Relaxed structures: F-43m BAs(111)B on P3121 BiPO4(0001)

8 cells of BAs(111)B on 2 of BiPO4(0001), with [10-1] along [1-210]; the film is strained by +2.8% and +2.8% in the plane and −0.5% along its normal. The learned potential PET-MAD placed the film on the substrate, for up to three pairs of terminations. DFT then relaxed up to 6 Å on each side of the interface, with the rest of the substrate held and the rest of the film rigid, and the same atoms of each slab alone.

The interface (64 As, 64 B, 18 Bi, 72 O and 18 P atoms), relaxed in r2SCAN+rVV10:
236
Lattice="3.4763 6.0212 0 -10.429 6.0212 0 0 0 56" pbc="T T F"
O -0.487 3.239 7.269
O -3.018 3.397 7.257
Bi 1.585 2.76 7.447
O -6.991 9.986 7.456
O -4.482 10.322 7.5
P -1.828 3.402 8.115
P -5.702 9.85 8.307
O -1.625 4.7 9.001
O -5.623 8.475 8.977
O -1.831 2.278 9.227
Bi -7.048 5.591 9.186
O 1.297 3.933 9.326
Bi -0.023 6.124 9.301
O -8.635 7.624 9.322
O -5.782 3.879 9.409
O -1.61 7.516 9.444
O -5.649 10.855 9.537
P 1.505 2.762 10.339
P -1.978 8.721 10.313
O 0.306 2.481 11.224
O -3.161 8.364 11.228
O -4.311 3.035 11.304
Bi -1.863 3.18 11.308
O -0.395 5.379 11.349
O -7.774 9.045 11.292
Bi -5.293 9.07 11.349
O -7.43 5.238 11.43
O -5.662 6.908 11.548
O 1.341 7.026 11.63
P -6.531 6.011 12.429
P 0.468 6.074 12.453
O -5.664 5.075 13.281
O 1.289 5.074 13.281
Bi 1.666 2.886 13.514
O -7.398 6.772 13.467
O -0.445 6.772 13.467
Bi -1.81 8.907 13.514
O -0.865 3.001 13.56
O -4.341 9.022 13.56
O -3.203 3.653 13.746
O -6.679 9.675 13.746
P -1.949 3.376 14.588
P -5.425 9.397 14.588
O -1.563 4.6 15.43
O -5.039 10.621 15.43
O -2.166 2.25 15.615
O -5.643 8.271 15.615
O -5.643 3.772 15.708
O 1.31 3.772 15.708
Bi -6.809 6.021 15.662
Bi 0.144 6.021 15.662
O -8.515 7.442 15.894
O -1.563 7.442 15.894
P 1.527 2.646 16.736
P -1.949 8.667 16.736
O 0.274 2.368 17.578
O -3.203 8.389 17.578
O -4.341 3.02 17.763
Bi -1.81 3.135 17.809
O -7.818 9.041 17.763
Bi -5.287 9.157 17.809
O -7.398 5.27 17.856
O -0.445 5.27 17.856
O -5.664 6.968 18.042
O 1.289 6.968 18.042
P -6.531 6.021 18.884
P 0.421 6.021 18.884
O -5.664 5.075 19.725
O 1.289 5.074 19.725
O -7.398 6.772 19.911
O -0.445 6.772 19.911
Bi 1.666 2.886 19.957
O -0.865 3.001 20.004
Bi -1.81 8.907 19.957
O -4.341 9.022 20.004
O -3.203 3.653 20.19
O -6.679 9.675 20.19
P -1.962 3.327 21.033
P -5.428 9.385 21.027
O -1.58 4.53 21.92
O -5.052 10.582 21.929
O -2.183 2.15 21.999
Bi 0.065 6.045 22.046
O -5.578 3.808 22.122
O 1.388 3.785 22.12
Bi -6.87 6.032 22.052
O -5.622 8.249 22.074
O -8.574 7.421 22.267
O -1.634 7.444 22.255
P -8.829 8.678 23.176
P -1.901 8.689 23.172
O 0.347 2.47 24.026
O -3.207 8.486 23.953
O -4.205 2.927 24.105
O -7.608 8.944 24.052
Bi -1.793 3.116 24.231
Bi -5.314 9.12 24.159
O -7.5 5.46 24.338
O -0.613 5.439 24.379
O -5.523 6.944 24.646
O 1.408 6.888 24.595
P 0.351 6.104 25.321
P -6.618 6.161 25.331
O 0.918 5.119 26.466
O -6.056 5.199 26.497
O -7.386 6.947 26.497
O -0.351 6.911 26.539
Bi -3.198 3.905 27.222
B -6.793 6.029 27.389
B 0.26 5.95 27.386
As -10.24 5.949 29.12
As -5.054 8.981 29.069
As -8.502 8.964 29.162
As -3.29 5.887 29.345
As -4.972 2.985 29.366
As -1.614 2.977 29.365
As 0.209 5.922 29.386
As -6.824 5.974 29.383
B -1.488 0.916 29.932
B 0.228 3.899 29.946
B -8.593 7.003 29.943
B -5.034 7.021 29.9
B -1.537 6.951 29.922
B -3.347 9.94 29.902
B -6.78 9.981 29.894
B -3.287 3.948 30.192
As -1.551 0.943 32.028
As -6.773 3.941 32.016
As 0.177 3.936 32.036
As -8.523 6.965 32.02
As -5.032 6.962 32.012
As -1.563 6.964 32.039
As -6.772 9.969 31.981
As -3.302 3.953 32.176
B -3.288 1.931 32.733
B 0.183 1.938 32.71
B 1.929 4.944 32.694
B -8.525 4.954 32.694
B -5.048 4.96 32.729
B -1.545 4.95 32.734
B -6.782 7.973 32.693
B -3.301 7.964 32.696
As -3.296 1.942 34.785
As 0.18 1.942 34.785
As -8.511 4.952 34.785
As -5.035 4.952 34.785
As -1.558 4.952 34.785
As 1.918 4.952 34.785
As -6.773 7.963 34.785
As -3.296 7.963 34.785
B -5.035 2.945 35.456
B -1.558 2.945 35.456
B -10.249 5.956 35.456
B -6.773 5.956 35.456
B -3.297 5.956 35.456
B 0.18 5.956 35.456
B -8.511 8.966 35.456
B -5.035 8.966 35.456
As -5.035 2.945 37.529
As -1.558 2.945 37.529
As -10.249 5.956 37.529
As -6.773 5.956 37.529
As -3.296 5.956 37.529
As 0.18 5.956 37.529
As -8.511 8.966 37.529
As -5.035 8.966 37.529
B -1.558 0.938 38.201
B -6.773 3.949 38.201
B -3.297 3.949 38.201
B 0.18 3.949 38.201
B -8.511 6.959 38.201
B -5.035 6.959 38.201
B -1.558 6.959 38.201
B -6.773 9.97 38.201
As -1.558 0.938 40.274
As -6.773 3.949 40.274
As -3.296 3.949 40.274
As 0.18 3.949 40.274
As -8.511 6.959 40.274
As -5.035 6.959 40.274
As -1.558 6.959 40.274
As -6.773 9.97 40.274
B -3.297 1.942 40.946
B 0.18 1.942 40.946
B -8.511 4.952 40.946
B -5.035 4.952 40.946
B -1.559 4.952 40.946
B 1.918 4.952 40.946
B -6.773 7.963 40.946
B -3.297 7.963 40.946
As -3.296 1.942 43.019
As 0.18 1.942 43.019
As -8.511 4.952 43.019
As -5.035 4.952 43.019
As -1.558 4.952 43.019
As 1.918 4.952 43.019
As -6.773 7.963 43.019
As -3.296 7.963 43.019
B -5.035 2.945 43.69
B -1.558 2.945 43.69
B -10.249 5.956 43.69
B -6.773 5.956 43.69
B -3.297 5.956 43.69
B 0.18 5.956 43.69
B -8.511 8.966 43.69
B -5.035 8.966 43.69
As -5.037 2.947 45.754
As -1.554 2.947 45.754
As -10.249 5.963 45.754
As -6.773 5.959 45.757
As -3.296 5.963 45.754
As 0.18 5.959 45.757
As -8.513 8.968 45.754
As -5.03 8.968 45.754
B -1.554 0.944 46.439
B -6.773 3.947 46.441
B 0.18 3.947 46.441
B -3.297 3.952 46.384
B -8.517 6.965 46.438
B -5.03 6.965 46.439
B -1.564 6.965 46.438
B -6.773 9.973 46.384
As -3.296 3.954 48.52
As -6.772 9.975 48.52
As -1.472 0.992 48.595
As 0.179 3.853 48.596
As -8.591 7.014 48.596
As -4.948 7.013 48.595
As -1.639 7.013 48.596
As -3.297 9.874 48.596
B -8.431 5.004 48.714
B -5.114 5.003 48.718
B -1.479 5.004 48.714
B 1.838 5.003 48.718
B -6.77 7.877 48.715
B 0.182 7.877 48.715

The strained slab of F-43m BAs(111)B alone (64 As and 64 B atoms), relaxed in r2SCAN+rVV10:
128
Lattice="3.4763 6.0212 0 -10.429 6.0212 0 0 0 33.6" pbc="T T F"
B -6.8 3.964 6.701
B 0.153 3.965 6.702
As -10.274 5.97 7.179
As -3.322 5.969 7.179
As -5.099 2.983 7.414
As -1.541 2.983 7.419
As -6.797 5.922 7.42
As 0.155 5.923 7.42
As -8.576 9.004 7.414
As -5.018 9.004 7.419
B -1.487 0.897 8.048
B -3.317 4.073 8.048
B -8.63 6.914 8.048
B -4.964 6.919 8.049
B -1.678 6.914 8.049
B -6.793 10.095 8.048
B -6.791 3.959 8.412
B 0.162 3.96 8.413
As -1.582 0.95 10.156
As -3.319 3.962 10.156
As -8.534 6.972 10.156
As -5.057 6.973 10.157
As -1.582 6.972 10.156
As -6.795 9.983 10.156
As -6.795 3.962 10.357
As 0.157 3.961 10.357
B 0.158 1.928 10.885
B -3.318 1.954 10.852
B -8.554 4.977 10.885
B -5.034 4.976 10.885
B -1.601 4.977 10.885
B 1.919 4.976 10.885
B -6.794 7.974 10.852
B -3.317 7.951 10.885
As -3.317 1.953 12.951
As 0.16 1.953 12.951
As -8.531 4.963 12.951
As -5.055 4.963 12.951
As -1.579 4.963 12.951
As 1.898 4.963 12.951
As -6.793 7.974 12.951
As -3.317 7.974 12.951
B -5.055 2.956 13.623
B -1.579 2.956 13.623
B -10.269 5.967 13.623
B -6.793 5.967 13.623
B -3.317 5.967 13.623
B 0.16 5.967 13.623
B -8.531 8.978 13.623
B -5.055 8.977 13.623
As -5.055 2.956 15.696
As -1.578 2.956 15.696
As -10.269 5.967 15.696
As -6.793 5.967 15.696
As -3.317 5.967 15.696
As 0.16 5.967 15.696
As -8.531 8.977 15.696
As -5.055 8.978 15.696
B -1.579 0.949 16.368
B -6.793 3.96 16.368
B -3.317 3.96 16.368
B 0.16 3.96 16.368
B -8.531 6.971 16.368
B -5.055 6.971 16.368
B -1.579 6.971 16.368
B -6.793 9.981 16.368
As -1.579 0.949 18.441
As -6.793 3.96 18.441
As -3.317 3.96 18.441
As 0.16 3.96 18.441
As -8.531 6.971 18.441
As -5.055 6.971 18.441
As -1.578 6.971 18.441
As -6.793 9.981 18.441
B -3.317 1.953 19.112
B 0.16 1.953 19.112
B -8.531 4.963 19.112
B -5.055 4.963 19.112
B -1.579 4.963 19.112
B 1.898 4.963 19.112
B -6.793 7.974 19.112
B -3.317 7.974 19.112
As -3.317 1.953 21.186
As 0.16 1.953 21.186
As -8.531 4.963 21.186
As -5.055 4.963 21.186
As -1.579 4.963 21.186
As 1.898 4.963 21.186
As -6.793 7.974 21.186
As -3.317 7.974 21.186
B -5.055 2.956 21.857
B -1.579 2.956 21.857
B -10.269 5.967 21.857
B -6.793 5.967 21.857
B -3.317 5.967 21.857
B 0.16 5.967 21.857
B -8.531 8.978 21.857
B -5.055 8.977 21.857
As -5.057 2.958 23.921
As -1.574 2.958 23.921
As -10.269 5.974 23.921
As -6.793 5.97 23.924
As -3.316 5.974 23.921
As 0.16 5.97 23.924
As -8.533 8.98 23.921
As -5.05 8.979 23.921
B -1.574 0.955 24.606
B -6.793 3.958 24.608
B -3.317 3.963 24.551
B 0.16 3.958 24.608
B -8.537 6.976 24.605
B -5.05 6.976 24.606
B -1.584 6.976 24.605
B -6.793 9.984 24.551
As -3.316 3.965 26.687
As -6.792 9.986 26.687
As -1.492 1.003 26.762
As 0.159 3.864 26.763
As -8.611 7.025 26.763
As -4.968 7.024 26.762
As -1.659 7.025 26.763
As -3.317 9.885 26.763
B -8.451 5.015 26.881
B -5.135 5.014 26.884
B -1.499 5.015 26.881
B 1.818 5.014 26.884
B -6.79 7.888 26.881
B 0.162 7.888 26.881

The interface (64 As, 64 B, 18 Bi, 72 O and 18 P atoms), relaxed in r2SCAN+rVV10:
236
Lattice="3.4763 6.0212 0 -10.429 6.0212 0 0 0 56" pbc="T T F"
O -0.487 3.239 6.969
O -3.018 3.397 6.957
Bi 1.585 2.76 7.148
O -6.991 9.986 7.156
O -4.482 10.322 7.2
P -1.828 3.402 7.816
P -5.702 9.85 8.007
O -1.625 4.7 8.701
O -5.623 8.475 8.677
O -1.831 2.278 8.927
Bi -7.048 5.591 8.886
O 1.297 3.933 9.026
Bi -0.023 6.124 9.001
O -8.635 7.624 9.022
O -5.782 3.879 9.11
O -1.61 7.516 9.144
O -5.649 10.855 9.237
P 1.505 2.762 10.039
P -1.978 8.721 10.013
O 0.306 2.481 10.924
O -3.161 8.364 10.928
O -4.311 3.035 11.004
Bi -1.863 3.18 11.008
O -0.395 5.379 11.049
O -7.774 9.045 10.992
Bi -5.293 9.07 11.049
O -7.43 5.238 11.13
O -5.662 6.908 11.248
O 1.341 7.026 11.33
P -6.531 6.011 12.129
P 0.468 6.074 12.153
O -5.664 5.075 12.982
O 1.289 5.074 12.982
Bi 1.666 2.886 13.214
O -7.398 6.772 13.167
O -0.445 6.772 13.167
Bi -1.81 8.907 13.214
O -0.865 3.001 13.26
O -4.341 9.022 13.26
O -3.203 3.653 13.446
O -6.679 9.675 13.446
P -1.949 3.376 14.288
P -5.425 9.397 14.288
O -1.563 4.6 15.13
O -5.039 10.621 15.13
O -2.166 2.25 15.315
O -5.643 8.271 15.315
O -5.643 3.772 15.408
O 1.31 3.772 15.408
Bi -6.809 6.021 15.362
Bi 0.144 6.021 15.362
O -8.515 7.442 15.594
O -1.563 7.442 15.594
P 1.527 2.646 16.436
P -1.949 8.667 16.436
O 0.274 2.368 17.278
O -3.203 8.389 17.278
O -4.341 3.02 17.463
Bi -1.81 3.135 17.51
O -7.818 9.041 17.463
Bi -5.287 9.157 17.51
O -7.398 5.27 17.556
O -0.445 5.27 17.556
O -5.664 6.968 17.742
O 1.289 6.968 17.742
P -6.531 6.021 18.584
P 0.421 6.021 18.584
O -5.664 5.075 19.426
O 1.289 5.074 19.426
O -7.398 6.772 19.611
O -0.445 6.772 19.611
Bi 1.666 2.886 19.658
O -0.865 3.001 19.704
Bi -1.81 8.907 19.658
O -4.341 9.022 19.704
O -3.203 3.653 19.89
O -6.679 9.675 19.89
P -1.932 3.44 20.732
P -5.411 9.449 20.728
O -1.572 4.728 21.467
O -5.045 10.723 21.496
O -2.12 2.36 21.826
O 1.242 3.779 21.846
Bi -6.793 6.037 21.762
Bi 0.17 5.995 21.812
O -5.584 8.353 21.807
O -5.623 3.763 21.931
O -8.406 7.517 21.964
O -1.537 7.437 22.168
P -8.819 8.698 22.876
P -1.852 8.695 22.972
O 0.402 2.26 23.715
O -7.679 9.167 23.778
O -0.475 5.19 23.906
O -7.493 5.389 23.901
Bi -1.61 2.954 24.007
O -4.201 3.061 23.976
O -3.055 8.492 23.963
Bi -5.512 9.181 23.976
O 1.339 6.795 24.097
O -5.612 6.975 24.159
P -6.563 6.033 24.929
P 0.485 5.821 24.955
O -5.787 5.001 25.738
O 1.166 4.897 25.872
O -0.483 6.793 25.854
O -7.422 6.909 25.892
Bi -1.957 8.855 25.968
As -0.279 0.785 27.241
As -5.485 9.682 27.245
As -2.099 3.592 27.258
As -3.799 6.787 27.285
As -0.192 6.652 27.69
As -7.21 6.822 27.709
B -1.918 1.709 28.245
B -5.424 7.808 28.234
B -1.162 5.046 28.429
B -8.057 5.108 28.425
B -3.009 5.157 28.39
B -6.459 11.235 28.361
B -2.103 6.817 28.481
B -9.076 6.939 28.459
As -2.056 1.686 30.311
As -3.767 4.734 30.317
As -5.524 7.732 30.311
As -7.224 10.756 30.286
As -7.339 4.726 30.353
As -0.4 4.701 30.355
As -2.067 7.64 30.381
As -9.028 7.659 30.383
B -3.795 2.689 30.972
B -0.336 2.678 31
B -5.545 5.716 30.967
B 1.412 5.699 30.959
B -7.273 8.725 30.972
B -3.802 8.714 30.992
B -9.032 5.698 31.132
B -2.078 5.685 31.138
As -3.807 2.688 33.098
As -0.331 2.688 33.098
As -9.022 5.699 33.098
As -5.545 5.699 33.098
As -2.069 5.699 33.098
As 1.407 5.699 33.098
As -7.284 8.709 33.098
As -3.807 8.709 33.098
B -0.331 0.681 33.769
B -5.545 3.692 33.769
B -2.069 3.692 33.769
B 1.407 3.692 33.769
B -7.284 6.702 33.769
B -3.807 6.702 33.769
B -0.331 6.702 33.769
B -5.545 9.713 33.769
As -0.331 0.681 35.843
As -5.545 3.692 35.843
As -2.069 3.692 35.843
As 1.407 3.692 35.843
As -7.284 6.702 35.843
As -3.807 6.702 35.843
As -0.331 6.702 35.843
As -5.545 9.713 35.843
B -2.069 1.685 36.514
B -7.284 4.695 36.514
B -3.807 4.695 36.514
B -0.331 4.695 36.514
B -9.022 7.706 36.514
B -5.545 7.706 36.514
B -2.069 7.706 36.514
B -7.284 10.716 36.514
As -2.069 1.685 38.588
As -7.284 4.695 38.588
As -3.807 4.695 38.588
As -0.331 4.695 38.588
As -9.022 7.706 38.588
As -5.545 7.706 38.588
As -2.069 7.706 38.588
As -7.284 10.716 38.588
B -3.807 2.688 39.259
B -0.331 2.688 39.259
B -9.022 5.699 39.259
B -5.545 5.699 39.259
B -2.069 5.699 39.259
B 1.407 5.699 39.259
B -7.284 8.709 39.259
B -3.807 8.709 39.259
As -3.807 2.688 41.333
As -0.331 2.688 41.333
As -9.022 5.699 41.333
As -5.545 5.699 41.333
As -2.069 5.699 41.333
As 1.407 5.699 41.333
As -7.284 8.709 41.333
As -3.807 8.709 41.333
B -0.331 0.681 42.004
B -5.545 3.692 42.004
B -2.069 3.692 42.004
B 1.407 3.692 42.004
B -7.284 6.702 42.004
B -3.807 6.702 42.004
B -0.331 6.702 42.004
B -5.545 9.713 42.004
As -0.357 0.668 44.063
As -5.543 3.723 44.066
As -2.07 3.694 44.121
As 1.41 3.723 44.066
As -7.261 6.688 44.063
As -3.833 6.689 44.063
As -0.308 6.688 44.063
As -5.547 9.716 44.121
B -9.024 7.71 44.468
B -2.071 7.71 44.468
B -2.072 1.7 44.821
B -7.297 4.689 44.814
B -3.796 4.69 44.818
B -0.344 4.689 44.814
B -5.548 7.721 44.821
B -7.272 10.711 44.818
As -9.029 7.714 46.432
As -2.076 7.714 46.432
As -2.074 1.701 47.031
As -7.292 4.703 47.023
As -3.806 4.699 47.025
As -0.34 4.703 47.023
As -5.55 7.722 47.031
As -7.282 10.72 47.025
B -5.549 5.709 47.221
B 1.404 5.709 47.221
B -4.035 2.571 47.509
B -0.117 2.573 47.514
B -9.029 5.96 47.506
B -2.076 5.961 47.506
B -7.512 8.593 47.509
B -3.593 8.594 47.514
As -9.035 7.716 49.056
As -2.082 7.716 49.056

The strained slab of F-43m BAs(111)B alone (64 As and 64 B atoms), relaxed in r2SCAN+rVV10:
128
Lattice="3.4763 6.0212 0 -10.429 6.0212 0 0 0 35.84" pbc="T T F"
As -0.353 0.682 6.943
As -2.082 3.667 6.941
As -7.278 6.707 6.942
As -3.829 6.703 6.942
As -0.326 6.706 6.942
As -5.558 9.688 6.942
B -2.115 1.698 7.925
B -5.59 7.72 7.925
B -8.131 5.174 8.195
B -2.964 5.172 8.208
B -1.179 5.174 8.194
B -9.027 6.719 8.208
B -2.075 6.718 8.208
B -6.441 11.194 8.208
As -2.084 1.681 9.994
As -5.56 7.702 9.994
As -7.349 4.721 10.074
As -3.76 4.723 10.081
As -0.396 4.721 10.074
As -9.034 7.632 10.081
As -2.081 7.632 10.081
As -7.236 10.744 10.081
B -3.808 2.676 10.702
B -0.355 2.674 10.698
B -5.555 5.708 10.698
B 1.398 5.708 10.698
B -7.284 8.697 10.702
B -3.83 8.694 10.698
B -9.029 5.691 10.877
B -2.077 5.691 10.877
As -3.818 2.682 12.828
As -0.341 2.682 12.828
As -9.032 5.692 12.828
As -5.556 5.692 12.828
As -2.08 5.692 12.828
As 1.397 5.692 12.828
As -7.294 8.703 12.828
As -3.818 8.703 12.828
B -0.342 0.675 13.499
B -5.556 3.685 13.499
B -2.08 3.685 13.499
B 1.397 3.685 13.499
B -7.294 6.696 13.499
B -3.818 6.696 13.499
B -0.342 6.696 13.499
B -5.556 9.706 13.499
As -0.341 0.675 15.572
As -5.556 3.685 15.572
As -2.08 3.685 15.572
As 1.397 3.685 15.572
As -7.294 6.696 15.572
As -3.818 6.696 15.572
As -0.341 6.696 15.572
As -5.556 9.707 15.572
B -2.08 1.678 16.244
B -7.294 4.689 16.244
B -3.818 4.689 16.244
B -0.342 4.689 16.244
B -9.032 7.699 16.244
B -5.556 7.699 16.244
B -2.08 7.699 16.244
B -7.294 10.71 16.244
As -2.08 1.678 18.317
As -7.294 4.689 18.317
As -3.818 4.689 18.317
As -0.341 4.689 18.317
As -9.032 7.699 18.317
As -5.556 7.699 18.317
As -2.08 7.699 18.317
As -7.294 10.71 18.317
B -3.818 2.682 18.989
B -0.342 2.682 18.989
B -9.032 5.692 18.989
B -5.556 5.692 18.989
B -2.08 5.692 18.989
B 1.397 5.692 18.989
B -7.294 8.703 18.989
B -3.818 8.703 18.989
As -3.818 2.682 21.062
As -0.341 2.682 21.062
As -9.032 5.692 21.062
As -5.556 5.692 21.062
As -2.08 5.692 21.062
As 1.397 5.692 21.062
As -7.294 8.703 21.062
As -3.818 8.703 21.062
B -0.342 0.675 21.734
B -5.556 3.685 21.734
B -2.08 3.685 21.734
B 1.397 3.685 21.734
B -7.294 6.696 21.734
B -3.818 6.696 21.734
B -0.342 6.696 21.734
B -5.556 9.706 21.734
As -0.367 0.661 23.793
As -5.554 3.716 23.796
As 1.399 3.716 23.796
As -7.271 6.682 23.793
As -3.844 6.683 23.793
As -0.319 6.682 23.793
As -2.081 3.688 23.85
As -5.557 9.709 23.85
B -9.035 7.704 24.198
B -2.082 7.704 24.198
B -7.307 4.682 24.544
B -3.806 4.684 24.548
B -0.355 4.682 24.544
B -7.283 10.705 24.548
B -2.083 1.694 24.551
B -5.559 7.715 24.551
As -9.039 7.708 26.162
As -2.087 7.708 26.162
As -2.085 1.695 26.76
As -7.303 4.697 26.753
As -3.816 4.692 26.755
As -0.35 4.697 26.753
As -5.561 7.716 26.76
As -7.293 10.714 26.755
B -5.559 5.703 26.951
B 1.393 5.703 26.951
B -4.046 2.565 27.239
B -0.128 2.566 27.244
B -9.039 5.954 27.236
B -2.087 5.954 27.236
B -7.522 8.586 27.239
B -3.604 8.587 27.244
As -9.045 7.71 28.786
As -2.093 7.71 28.786
